Relaxed structures from a DFT study of interstitial H in amorphous In-Ga-Zn oxide (In:Ga:Zn = 1:3:2)

They can include metastable forms and reference structures, such as a clean host or a free molecule. Learned potentials proposed many of the starting structures, and made any amorphous part.

A periodic cell (Ga36HIn12O96Zn24, charge +1), relaxed in r2SCAN:
169
Lattice="12.7676 0 0 0 12.7676 0 0 0 12.7676" pbc="T T T"
In 3.006 2.375 0.003
Ga 2.455 5.946 0.031
O 8.798 6.399 0.213
O 11.279 0.346 0.37
O 3.517 4.48 0.433
Ga 8.955 3.964 0.54
O 5.636 6.41 0.526
Ga 7.228 7.396 0.468
In 12.427 4.356 0.636
O 4.255 9.218 0.637
O 7.21 9.366 0.816
Zn 9.368 0.309 1.013
O 0.466 8.476 0.972
Ga 2.364 9.18 1.046
Ga 8.819 10.216 1.1
O 6.751 0.762 1.229
Ga 12.537 1.376 1.215
Ga 11.722 9.484 1.164
O 11.561 6.342 1.319
O 9.028 2.174 1.365
O 2.564 7.306 1.448
O 10.001 8.826 1.403
O 6.712 3.898 1.491
Zn 2.454 12.287 1.569
Ga 5.471 12.328 1.641
O 1.227 5.227 1.747
Zn 5.582 9.564 1.934
Zn 4.395 6.967 1.974
Ga 7.309 2.269 2.062
O 2.555 2.593 2.09
O 11.935 2.889 2.121
Ga 0.526 6.942 2.062
In 9.598 6.695 2.249
O 0.805 0.353 2.327
O 9.416 4.553 2.329
O 7.467 7.036 2.437
O 2.256 10.506 2.356
O 9 11.504 2.445
Ga 2.727 4.345 2.514
O 4.048 0.136 2.638
Zn 6.375 5.224 2.779
O 11.865 10.285 2.809
O 5.877 11.129 3.015
O 4.274 5.296 3.075
Ga 10.57 3.436 3.24
O 5.187 8.25 3.317
Zn 2.003 1.565 3.596
In 0.781 11.333 3.629
O 0.209 7.601 3.795
Zn 10.392 11.379 3.796
O 7.115 2.103 3.892
Zn 11.328 8.612 3.936
Zn 7.566 11.086 3.929
Ga 6.817 7.658 4.138
O 1.908 4.71 4.231
O 9.937 7.257 4.233
O 10.123 1.948 4.282
Ga 4.146 12.016 4.292
O 11.44 4.456 4.574
O 6.643 5.825 4.598
O 7.753 9.214 4.562
O 11.925 12.24 4.715
O 2.289 12.555 4.658
Zn 5.421 1.881 4.807
Zn 3.454 5.835 4.75
O 2.921 7.683 4.814
Ga 8.478 1.432 4.907
Ga 4.34 8.796 4.908
O 3.599 2.421 4.985
Ga 0.43 4.039 4.997
O 8.657 12.308 5.01
O 0.694 2.176 5.105
Ga 1.231 8.178 5.218
O 10.645 9.909 5.223
O 3.772 10.459 5.264
O 5.47 0.003 5.389
Zn 10.159 5.745 5.493
O 0.979 10.035 5.485
In 11.635 1.284 5.633
O 5.697 8.024 5.862
In 9.119 8.752 6.024
O 8.749 4.474 6.051
Ga 6.961 4.812 6.074
Zn 2.354 1.207 6.211
O 5.801 3.325 6.352
Ga 3.878 3.503 6.492
In 11.934 10.985 6.499
Ga 2.355 11.059 6.547
O 3.452 5.299 6.637
O 8.42 1.625 6.755
O 0.482 4.608 6.805
O 10.163 7.227 6.946
O 0.99 7.413 6.883
Ga 8.8 12.214 6.891
O 3.345 12.517 7.139
Ga 5.219 12.345 7.25
O 10.61 12.563 7.195
Ga 1.806 5.811 7.345
O 0.767 12.089 7.34
O 11.335 2.331 7.389
Zn 9.364 3.299 7.48
H 11.373 8.606 7.453
O 8.886 10.309 7.506
O 2.766 2.585 7.629
O 6.439 5.725 7.626
Ga 5.769 7.443 7.57
Zn 6.745 2.05 7.718
O 7.166 12.172 7.699
O 11.754 9.374 7.941
O 5.254 10.531 7.904
Ga 12.182 3.817 8.043
O 2.392 9.903 8.074
O 10.525 4.616 8.436
O 7.078 8.476 8.415
Zn 0.904 8.698 8.383
Ga 7.082 10.395 8.37
O 5.332 1.062 8.456
O 4.281 7.675 8.605
Zn 10.882 0.935 8.851
In 10.085 6.622 8.921
Ga 4.024 9.518 8.855
O 7.621 3.337 8.954
Zn 10.175 10.065 9.103
O 1.864 5.787 9.156
Ga 1.084 12.136 9.157
In 3.539 1.538 9.253
Ga 6.87 5.014 9.324
O 12.675 3.669 9.801
Zn 3.754 6.101 9.788
O 8.209 6.163 9.818
O 2.748 12.431 9.832
O 9.584 8.457 9.94
O 10.101 11.895 9.92
O 12.68 0.741 9.981
O 10.013 2.199 10.073
Ga 7.804 7.985 10.072
O 0.117 10.889 10.064
O 0.649 8.112 10.202
O 7.433 10.594 10.219
O 5.35 5.052 10.324
Ga 0.557 6.263 10.399
Ga 8.274 2.486 10.525
Zn 10.817 3.974 10.451
O 11.428 6.178 10.49
O 4.449 9.84 10.622
Ga 0.684 2.3 10.721
O 2.479 2.534 10.684
Ga 8.472 11.969 10.824
O 7.595 0.804 10.872
Ga 0.49 9.537 11.309
O 3.198 6.913 11.435
In 11.609 12.073 11.4
O 6.635 8.099 11.463
In 3.441 11.44 11.567
O 7.799 3.695 11.832
Zn 4.595 8.088 11.82
Zn 6.261 10.135 11.752
O 4.982 2.394 12.012
O 0.862 5.463 11.987
Zn 6.103 0.906 12.08
Zn 10.572 6.392 12.214
O 1.956 10.113 12.222
O 11.746 10.148 12.237
O 10.571 4.265 12.361
In 5.606 4.388 12.384
O 0.525 2.451 12.591
O 8.977 11.55 12.554
O 5.393 11.784 12.566
O 2.757 0.283 12.673

A periodic cell (Ga36HIn12O96Zn24, charge -1), relaxed in r2SCAN:
169
Lattice="12.7676 0 0 0 12.7676 0 0 0 12.7676" pbc="T T T"
O 11.31 0.348 0.348
O 3.534 4.442 0.326
O 8.739 6.311 0.252
Ga 7.219 7.388 0.442
Ga 8.864 3.977 0.545
In 12.383 4.374 0.537
O 5.688 6.33 0.582
O 4.277 9.075 0.711
O 7.237 9.359 0.749
O 0.443 8.476 0.928
Zn 9.432 0.306 0.996
Ga 2.353 9.158 1.046
O 6.434 0.964 1.131
Ga 11.723 9.51 1.117
Ga 8.834 10.221 1.074
Ga 12.534 1.405 1.212
O 8.957 2.127 1.337
O 11.548 6.317 1.339
O 10.009 8.814 1.31
O 6.732 3.912 1.424
O 2.501 7.271 1.39
O 1.226 5.192 1.627
Zn 2.43 12.28 1.566
Ga 5.434 12.325 1.618
Zn 4.357 7.051 1.895
Zn 5.649 9.572 1.914
Ga 7.261 2.273 2.046
Ga 0.535 6.928 2.008
O 2.599 2.582 2.071
O 11.931 2.919 2.095
O 0.801 0.377 2.32
In 9.587 6.663 2.269
O 2.213 10.493 2.336
O 9.375 4.52 2.353
O 7.496 7.102 2.43
O 9.047 11.509 2.417
Ga 2.703 4.351 2.462
Zn 6.31 5.316 2.638
O 4.018 0.041 2.668
O 11.862 10.298 2.771
O 6.028 11.148 2.9
O 4.232 5.328 2.992
Ga 10.576 3.439 3.236
O 5.229 8.266 3.294
Zn 2.02 1.596 3.626
In 0.766 11.346 3.633
O 0.234 7.613 3.74
Zn 10.406 11.387 3.804
O 7.091 2.058 3.864
Zn 11.351 8.616 3.915
Zn 7.619 11.058 3.934
Ga 6.844 7.671 4.145
O 10.142 1.925 4.25
O 1.867 4.716 4.155
O 9.994 7.243 4.201
Ga 4.069 12.063 4.378
O 6.61 5.823 4.521
O 11.427 4.45 4.577
O 7.795 9.21 4.593
Zn 3.434 5.821 4.699
O 2.935 7.685 4.671
O 11.931 12.237 4.739
O 2.244 12.588 4.661
Zn 5.406 1.873 4.816
Ga 8.487 1.448 4.876
Ga 4.351 8.787 4.862
O 3.568 2.39 5.002
Ga 0.423 4.042 4.993
O 8.668 12.319 4.994
O 0.693 2.184 5.112
Ga 1.264 8.185 5.163
O 10.66 9.919 5.183
O 3.757 10.436 5.232
O 5.469 12.766 5.393
Zn 10.065 5.705 5.454
O 0.992 10.041 5.46
In 11.639 1.286 5.656
O 5.696 8.024 5.84
O 8.693 4.329 5.882
Ga 6.942 4.806 5.994
In 9.189 8.782 6.081
Zn 2.324 1.176 6.33
O 5.785 3.322 6.313
Ga 3.863 3.485 6.502
In 11.932 10.973 6.548
O 3.437 5.28 6.565
Ga 2.339 11.001 6.563
O 8.411 1.61 6.724
O 0.515 4.601 6.783
O 1.112 7.447 6.824
O 9.746 7.025 6.898
Ga 8.794 12.249 6.882
O 3.365 12.442 7.076
O 10.607 12.625 7.18
O 0.807 12.179 7.317
Ga 5.211 12.355 7.282
O 11.329 2.408 7.364
Zn 9.33 3.315 7.429
Ga 1.817 5.828 7.354
Ga 5.816 7.45 7.548
O 8.881 10.362 7.499
O 6.473 5.723 7.564
Zn 6.742 2.052 7.675
O 2.866 2.552 7.714
O 7.153 12.19 7.694
O 5.258 10.53 7.912
Ga 12.094 3.967 8.014
O 11.758 9.53 7.981
O 2.358 9.88 8.09
Zn 0.712 8.701 8.332
O 5.338 1.092 8.449
O 10.398 4.628 8.421
O 7.092 8.493 8.412
Ga 7.096 10.406 8.365
H 12.346 6.389 8.57
O 4.327 7.672 8.581
Zn 10.887 1.007 8.825
Ga 4.008 9.495 8.822
O 7.628 3.326 8.912
In 10.293 6.739 8.865
O 1.977 5.739 9.147
Zn 10.268 10.079 9.062
Ga 1.189 12.27 9.121
Ga 6.954 5.04 9.265
In 3.743 1.788 9.503
Zn 3.789 6.085 9.749
O 12.583 3.787 9.781
O 8.289 6.162 9.777
O 2.847 12.617 9.822
O 12.693 0.832 9.909
O 9.601 8.503 9.921
O 10.151 11.925 9.928
Ga 7.856 7.948 10.037
O 10.015 2.217 10.094
O 5.403 5.038 10.241
Ga 0.41 6.22 10.183
O 0.664 8.113 10.203
O 7.441 10.632 10.207
O 0.358 11.041 10.179
Zn 10.692 4.083 10.442
Ga 8.264 2.476 10.492
O 11.271 6.159 10.648
O 4.442 9.853 10.595
Ga 0.608 2.413 10.663
O 2.378 2.709 10.695
O 7.592 0.796 10.843
Ga 8.518 11.982 10.803
Ga 0.548 9.54 11.29
O 3.314 6.866 11.434
O 6.648 8.069 11.426
In 11.705 12.124 11.354
In 3.42 11.481 11.497
O 4.863 2.331 11.59
Zn 6.303 10.135 11.722
O 7.735 3.674 11.79
Zn 4.587 8.162 11.757
O 0.819 5.491 11.856
Zn 6.035 0.884 11.969
O 2.031 10.09 12.224
O 11.792 10.191 12.196
In 5.595 4.364 12.275
Zn 10.502 6.434 12.299
O 10.491 4.191 12.395
O 5.368 11.746 12.542
O 0.494 2.459 12.561
O 8.933 11.578 12.556
O 2.784 0.298 12.685
In 2.945 2.388 12.722
Ga 2.411 5.909 12.688

A periodic cell (Ga36HIn12O96Zn24, charge -1), relaxed in HSE06:
169
Lattice="12.7676 0 0 0 12.7676 0 0 0 12.7676" pbc="T T T"
O 8.761 6.365 0.24
O 11.316 0.358 0.333
O 3.523 4.442 0.32
Ga 7.224 7.389 0.43
Ga 8.918 3.908 0.537
In 12.396 4.377 0.535
O 5.697 6.329 0.576
O 4.277 9.055 0.731
O 7.251 9.35 0.739
O 0.443 8.483 0.932
Zn 9.446 0.288 1.009
O 6.445 0.944 1.144
Ga 2.353 9.161 1.055
Ga 11.734 9.522 1.131
Ga 8.841 10.215 1.072
Ga 12.538 1.411 1.201
O 8.942 2.108 1.342
O 11.552 6.313 1.331
O 10.028 8.831 1.325
O 6.67 3.888 1.438
O 2.489 7.272 1.38
O 1.223 5.197 1.622
Zn 2.433 12.3 1.583
Ga 5.446 12.309 1.624
Zn 4.352 7.059 1.883
Zn 5.672 9.549 1.914
Ga 7.244 2.273 2.046
Ga 0.531 6.932 2.003
O 2.608 2.583 2.061
O 11.917 2.919 2.076
In 9.58 6.651 2.246
O 0.793 0.385 2.318
O 9.379 4.505 2.323
O 2.192 10.502 2.33
Ga 2.704 4.353 2.442
O 7.493 7.093 2.428
O 9.068 11.496 2.417
Zn 6.299 5.32 2.634
O 4.033 0.009 2.678
O 11.879 10.303 2.784
O 6.066 11.131 2.874
O 4.215 5.34 2.984
Ga 10.58 3.442 3.232
O 5.234 8.262 3.303
Zn 2.003 1.618 3.626
In 0.769 11.355 3.639
O 0.242 7.62 3.735
Zn 10.423 11.373 3.808
O 7.091 2.054 3.864
Zn 11.344 8.601 3.915
Zn 7.637 11.039 3.93
O 1.854 4.7 4.136
Ga 6.847 7.663 4.143
O 9.996 7.223 4.165
O 10.134 1.937 4.255
Ga 4.047 12.071 4.399
O 6.609 5.824 4.526
O 11.421 4.451 4.568
O 7.806 9.19 4.607
Zn 3.396 5.825 4.686
O 2.935 7.696 4.683
O 2.234 12.604 4.651
Zn 5.405 1.877 4.822
O 11.937 12.243 4.75
Ga 8.483 1.444 4.874
Ga 4.356 8.788 4.864
O 3.561 2.387 5.01
Ga 0.413 4.047 4.989
O 8.666 12.321 4.994
O 0.668 2.193 5.104
Ga 1.265 8.197 5.158
O 10.67 9.912 5.191
O 3.752 10.434 5.23
O 5.452 0.005 5.399
Zn 10.05 5.716 5.448
O 0.997 10.05 5.46
In 11.627 1.292 5.645
O 5.694 8.031 5.846
O 8.677 4.349 5.903
Ga 6.927 4.815 6
In 9.194 8.8 6.092
Zn 2.332 1.166 6.325
O 5.771 3.33 6.316
Ga 3.849 3.485 6.501
In 11.935 10.987 6.545
O 3.404 5.269 6.554
Ga 2.337 10.983 6.581
O 8.4 1.612 6.718
O 0.504 4.604 6.778
O 1.105 7.451 6.813
O 9.761 7.052 6.89
Ga 8.791 12.252 6.877
O 3.365 12.427 7.066
O 10.6 12.626 7.176
O 0.814 12.163 7.333
Ga 5.21 12.35 7.282
O 11.327 2.403 7.352
Zn 9.325 3.318 7.43
Ga 1.796 5.834 7.353
O 8.877 10.368 7.497
O 6.454 5.727 7.57
Ga 5.82 7.462 7.55
Zn 6.731 2.062 7.677
O 2.873 2.538 7.715
O 7.151 12.185 7.681
O 5.26 10.534 7.928
Ga 12.094 3.953 8.007
O 11.769 9.569 7.985
O 2.367 9.865 8.098
Zn 0.7 8.697 8.335
O 5.331 1.085 8.449
O 10.411 4.633 8.404
O 7.091 8.502 8.415
Ga 7.097 10.413 8.37
H 12.334 6.427 8.552
O 4.342 7.679 8.594
Zn 10.897 1.01 8.825
Ga 4.014 9.497 8.834
O 7.608 3.329 8.923
In 10.294 6.731 8.853
O 1.963 5.755 9.143
Zn 10.263 10.077 9.059
Ga 1.185 12.263 9.134
Ga 6.939 5.043 9.267
In 3.732 1.761 9.49
O 12.591 3.76 9.765
Zn 3.785 6.09 9.752
O 8.281 6.161 9.757
O 2.846 12.602 9.827
O 12.696 0.825 9.918
O 9.6 8.489 9.902
O 10.156 11.926 9.946
Ga 7.857 7.941 10.03
O 9.998 2.233 10.066
Ga 0.41 6.24 10.191
O 0.652 8.125 10.216
O 7.449 10.648 10.204
O 0.367 11.049 10.208
O 5.407 5.036 10.261
Zn 10.71 4.082 10.429
Ga 8.257 2.48 10.492
O 11.275 6.148 10.631
O 4.439 9.862 10.605
Ga 0.616 2.405 10.666
O 2.388 2.672 10.696
Ga 8.523 11.989 10.812
O 7.599 0.8 10.853
Ga 0.556 9.546 11.308
O 3.315 6.865 11.436
O 6.652 8.077 11.418
In 11.705 12.118 11.357
In 3.42 11.484 11.508
O 4.871 2.338 11.614
Zn 6.306 10.14 11.71
O 7.756 3.66 11.817
Zn 4.581 8.166 11.763
O 0.818 5.495 11.854
Zn 6.042 0.888 11.988
O 2.047 10.083 12.228
O 11.809 10.205 12.215
In 5.595 4.361 12.292
Zn 10.52 6.438 12.291
O 10.518 4.184 12.387
O 5.361 11.742 12.549
O 0.497 2.465 12.557
O 8.933 11.573 12.559
O 2.796 0.298 12.691
In 2.963 2.384 12.719
Ga 2.408 5.911 12.684

A periodic cell (Ga36HIn12O96Zn24, charge +1), relaxed in r2SCAN:
169
Lattice="12.7676 0 0 0 12.7676 0 0 0 12.7676" pbc="T T T"
In 2.968 2.378 0.01
Ga 2.464 5.86 0.009
O 8.808 6.423 0.17
O 11.312 0.331 0.343
O 3.575 4.412 0.365
Ga 7.219 7.371 0.445
Ga 8.943 3.909 0.508
In 12.401 4.342 0.594
O 5.7 6.285 0.584
O 0.454 8.525 0.825
O 4.321 8.995 0.755
O 7.238 9.347 0.775
Zn 9.428 0.282 0.996
Ga 2.435 9.177 1.122
Ga 8.831 10.21 1.097
O 6.589 0.84 1.154
Ga 12.543 1.362 1.22
O 11.588 6.335 1.245
Ga 11.718 9.539 1.157
O 9.002 2.126 1.343
O 6.682 3.848 1.438
O 2.488 7.284 1.439
O 10.027 8.832 1.403
Zn 2.46 12.259 1.59
O 1.245 5.182 1.68
Ga 5.464 12.299 1.653
Ga 0.543 6.948 1.933
Zn 4.383 7.025 1.896
Ga 7.286 2.243 2.048
Zn 5.675 9.531 1.972
O 2.584 2.585 2.124
O 11.922 2.881 2.096
In 9.612 6.677 2.192
O 0.821 0.357 2.339
O 9.419 4.527 2.276
O 7.495 7.059 2.415
O 2.275 10.479 2.426
O 9.034 11.501 2.436
Ga 2.689 4.336 2.558
Zn 6.316 5.272 2.638
O 4.048 0.073 2.679
O 11.894 10.314 2.795
O 4.215 5.338 3.032
O 5.973 11.114 2.981
Ga 10.552 3.403 3.215
O 5.196 8.224 3.348
Zn 2.03 1.567 3.657
O 0.256 7.667 3.655
In 0.78 11.366 3.658
Zn 10.403 11.38 3.812
O 7.094 2.044 3.868
Zn 11.318 8.61 3.871
Zn 7.619 11.016 3.945
Ga 6.849 7.626 4.139
O 10.119 1.907 4.248
O 1.865 4.739 4.243
O 10.005 7.203 4.158
Ga 4.114 12.027 4.362
O 11.423 4.415 4.549
O 6.61 5.785 4.521
O 7.817 9.155 4.582
Zn 3.471 5.823 4.742
O 2.278 12.57 4.695
Zn 5.405 1.86 4.815
O 11.928 12.221 4.756
Ga 8.471 1.399 4.879
Ga 4.383 8.778 4.942
O 3.571 2.397 5.034
Ga 0.403 4.012 4.996
O 2.946 7.663 5.009
O 8.662 12.279 5.008
O 0.69 2.169 5.149
Ga 1.255 8.247 5.07
O 10.669 9.891 5.181
O 3.766 10.428 5.255
Zn 10.092 5.68 5.408
O 5.465 12.764 5.425
O 0.986 10.04 5.471
In 11.619 1.268 5.641
O 8.719 4.375 5.943
O 5.746 8 5.871
Ga 6.948 4.784 5.998
In 9.21 8.736 6.066
Zn 2.383 1.18 6.348
O 5.799 3.307 6.327
Ga 3.895 3.47 6.54
O 3.436 5.274 6.63
In 11.913 10.95 6.552
Ga 2.35 11.01 6.56
O 8.415 1.593 6.724
O 0.81 7.314 6.693
O 0.431 4.611 6.809
H 12.621 7.156 6.777
O 10.069 7.059 6.871
Ga 8.784 12.205 6.889
O 3.357 12.437 7.137
O 10.592 12.576 7.184
Ga 1.802 5.745 7.335
Ga 5.209 12.342 7.306
O 11.287 2.341 7.375
Zn 9.335 3.295 7.441
O 0.8 12.088 7.373
O 8.869 10.301 7.495
O 6.48 5.693 7.576
Ga 5.818 7.414 7.572
Zn 6.759 2.017 7.68
O 7.16 12.162 7.726
O 2.87 2.574 7.756
O 5.259 10.503 7.922
Ga 12.117 3.82 8.043
O 11.729 9.496 8.001
O 2.397 9.807 8.042
O 10.464 4.615 8.446
O 7.098 8.453 8.43
Ga 7.092 10.372 8.373
O 5.345 1.087 8.463
O 4.331 7.635 8.614
Zn 0.684 9.233 8.726
Zn 10.853 0.918 8.833
Ga 4.026 9.468 8.841
O 7.646 3.305 8.921
In 10.084 6.667 8.883
O 1.849 5.873 9.121
Zn 10.212 10.019 9.073
Ga 1.207 12.267 9.165
Ga 6.899 4.986 9.275
In 3.777 1.799 9.542
O 12.627 3.693 9.787
Zn 3.766 6.083 9.766
O 8.21 6.141 9.814
O 2.857 12.636 9.85
O 10.149 11.873 9.928
O 12.703 0.77 9.956
O 9.56 8.446 9.968
O 10.018 2.159 10.09
Ga 7.792 7.956 10.093
O 5.348 4.977 10.245
O 7.442 10.573 10.225
O 0.441 10.927 10.189
O 0.723 8.178 10.349
Zn 10.758 3.975 10.416
O 11.446 6.232 10.439
Ga 0.564 6.338 10.399
Ga 8.266 2.433 10.493
O 4.408 9.835 10.618
Ga 0.653 2.349 10.712
O 2.41 2.713 10.739
O 7.597 0.756 10.846
Ga 8.514 11.936 10.815
In 11.703 12.097 11.346
O 3.247 6.842 11.448
O 6.583 8.061 11.458
In 3.449 11.514 11.511
O 4.897 2.295 11.641
Ga 0.586 9.525 11.553
O 7.776 3.646 11.801
Zn 4.542 8.141 11.758
Zn 6.292 10.12 11.761
O 0.863 5.446 11.944
Zn 6.07 0.851 12.014
Zn 10.556 6.41 12.141
O 11.76 10.221 12.236
In 5.614 4.32 12.3
O 10.541 4.267 12.319
O 2.089 10.178 12.353
O 0.506 2.44 12.592
O 8.945 11.546 12.564
O 5.367 11.718 12.579
O 2.786 0.305 12.717

A periodic cell (Ga36HIn12O96Zn24, charge +1), relaxed in HSE06:
169
Lattice="12.7676 0 0 0 12.7676 0 0 0 12.7676" pbc="T T T"
In 2.988 2.374 0.001
O 8.835 6.496 0.155
O 11.318 0.345 0.327
O 3.56 4.415 0.356
Ga 7.225 7.374 0.436
Ga 9.014 3.832 0.495
In 12.418 4.347 0.587
O 5.711 6.286 0.579
O 0.45 8.537 0.821
O 4.322 8.983 0.773
O 7.255 9.337 0.768
Zn 9.444 0.258 1.012
Ga 2.441 9.185 1.133
Ga 8.841 10.201 1.099
O 6.586 0.831 1.165
Ga 12.546 1.37 1.21
O 11.595 6.33 1.235
Ga 11.729 9.557 1.177
O 8.988 2.101 1.353
O 2.476 7.292 1.424
O 10.049 8.847 1.435
O 6.59 3.814 1.464
Zn 2.461 12.28 1.607
O 1.248 5.191 1.664
Ga 5.477 12.284 1.662
Ga 0.54 6.955 1.922
Zn 4.377 7.034 1.887
Ga 7.267 2.243 2.047
Zn 5.7 9.511 1.97
O 2.594 2.586 2.109
O 11.907 2.887 2.072
O 9.423 4.51 2.242
In 9.609 6.665 2.17
O 0.811 0.366 2.337
O 7.496 7.048 2.413
O 2.252 10.488 2.425
O 9.057 11.487 2.438
Ga 2.694 4.339 2.527
Zn 6.306 5.274 2.636
O 4.062 0.036 2.691
O 11.911 10.327 2.81
O 4.199 5.353 3.021
O 6.018 11.097 2.954
Ga 10.558 3.408 3.211
O 5.208 8.222 3.353
O 0.257 7.68 3.64
Zn 2.013 1.592 3.656
In 0.783 11.379 3.666
Zn 10.42 11.37 3.821
O 7.098 2.037 3.868
Zn 11.304 8.6 3.863
Zn 7.64 10.997 3.944
O 10.009 7.18 4.125
Ga 6.854 7.618 4.138
O 1.851 4.722 4.212
O 10.116 1.919 4.253
Ga 4.085 12.038 4.389
O 11.417 4.42 4.541
O 6.616 5.785 4.525
O 7.829 9.133 4.602
Zn 3.424 5.83 4.723
O 2.266 12.592 4.688
Zn 5.407 1.863 4.819
O 11.935 12.226 4.773
Ga 8.471 1.397 4.878
Ga 4.385 8.78 4.936
O 3.568 2.396 5.039
Ga 0.394 4.019 4.988
O 2.941 7.679 4.981
O 8.664 12.281 5.008
O 0.662 2.18 5.133
Ga 1.254 8.26 5.053
O 10.68 9.883 5.189
O 3.758 10.426 5.254
O 5.446 0.001 5.431
Zn 10.076 5.689 5.404
O 0.991 10.047 5.473
In 11.611 1.274 5.632
O 5.736 8.004 5.874
O 8.703 4.394 5.967
Ga 6.935 4.793 6.008
In 9.217 8.754 6.083
Zn 2.401 1.17 6.344
O 5.787 3.316 6.33
Ga 3.885 3.472 6.536
O 3.404 5.263 6.611
Ga 2.347 10.986 6.586
In 11.916 10.958 6.555
O 8.404 1.595 6.718
O 0.811 7.304 6.66
O 0.428 4.605 6.803
H 12.626 7.182 6.771
O 10.057 7.076 6.872
Ga 8.781 12.207 6.885
O 3.357 12.418 7.129
O 10.586 12.573 7.184
Ga 1.785 5.747 7.331
Ga 5.208 12.335 7.308
O 11.286 2.334 7.363
Zn 9.33 3.293 7.442
O 0.805 12.064 7.396
O 8.865 10.306 7.496
O 6.455 5.697 7.583
Ga 5.817 7.428 7.573
Zn 6.748 2.026 7.683
O 7.158 12.156 7.712
O 2.883 2.56 7.753
O 5.261 10.505 7.938
Ga 12.115 3.809 8.03
O 11.737 9.521 8.003
O 2.401 9.798 8.064
O 10.475 4.618 8.428
O 7.094 8.462 8.434
Ga 7.093 10.379 8.379
O 5.339 1.076 8.464
O 4.341 7.643 8.623
Zn 10.859 0.916 8.835
Zn 0.677 9.258 8.764
O 7.622 3.308 8.937
In 10.071 6.655 8.873
Ga 4.032 9.47 8.856
O 1.836 5.892 9.112
Zn 10.208 10.018 9.07
Ga 1.206 12.256 9.183
Ga 6.882 4.99 9.276
In 3.766 1.772 9.528
O 12.633 3.664 9.766
Zn 3.765 6.091 9.769
O 8.202 6.14 9.795
O 9.556 8.433 9.946
O 10.155 11.874 9.946
O 2.858 12.618 9.859
O 12.706 0.759 9.969
O 9.999 2.176 10.061
Ga 7.791 7.95 10.088
O 7.452 10.588 10.223
O 0.445 10.926 10.215
O 5.354 4.983 10.27
Zn 10.774 3.974 10.398
O 11.444 6.227 10.415
Ga 0.558 6.35 10.395
O 0.702 8.187 10.375
Ga 8.258 2.436 10.496
O 4.408 9.844 10.629
Ga 0.658 2.341 10.713
O 2.418 2.675 10.737
Ga 8.521 11.942 10.826
O 7.606 0.759 10.86
In 11.705 12.093 11.35
O 3.247 6.846 11.448
O 6.588 8.069 11.452
In 3.453 11.514 11.525
Ga 0.59 9.523 11.588
O 4.904 2.303 11.656
O 7.8 3.628 11.836
Zn 4.542 8.145 11.766
Zn 6.299 10.125 11.752
O 0.86 5.452 11.933
Zn 6.074 0.855 12.031
Zn 10.576 6.416 12.133
In 5.61 4.317 12.319
O 10.57 4.261 12.306
O 11.774 10.243 12.262
O 2.104 10.174 12.36
O 0.507 2.446 12.586
O 8.948 11.535 12.568
O 5.364 11.713 12.587
O 2.807 0.306 12.725
Ga 2.457 5.865 12.766
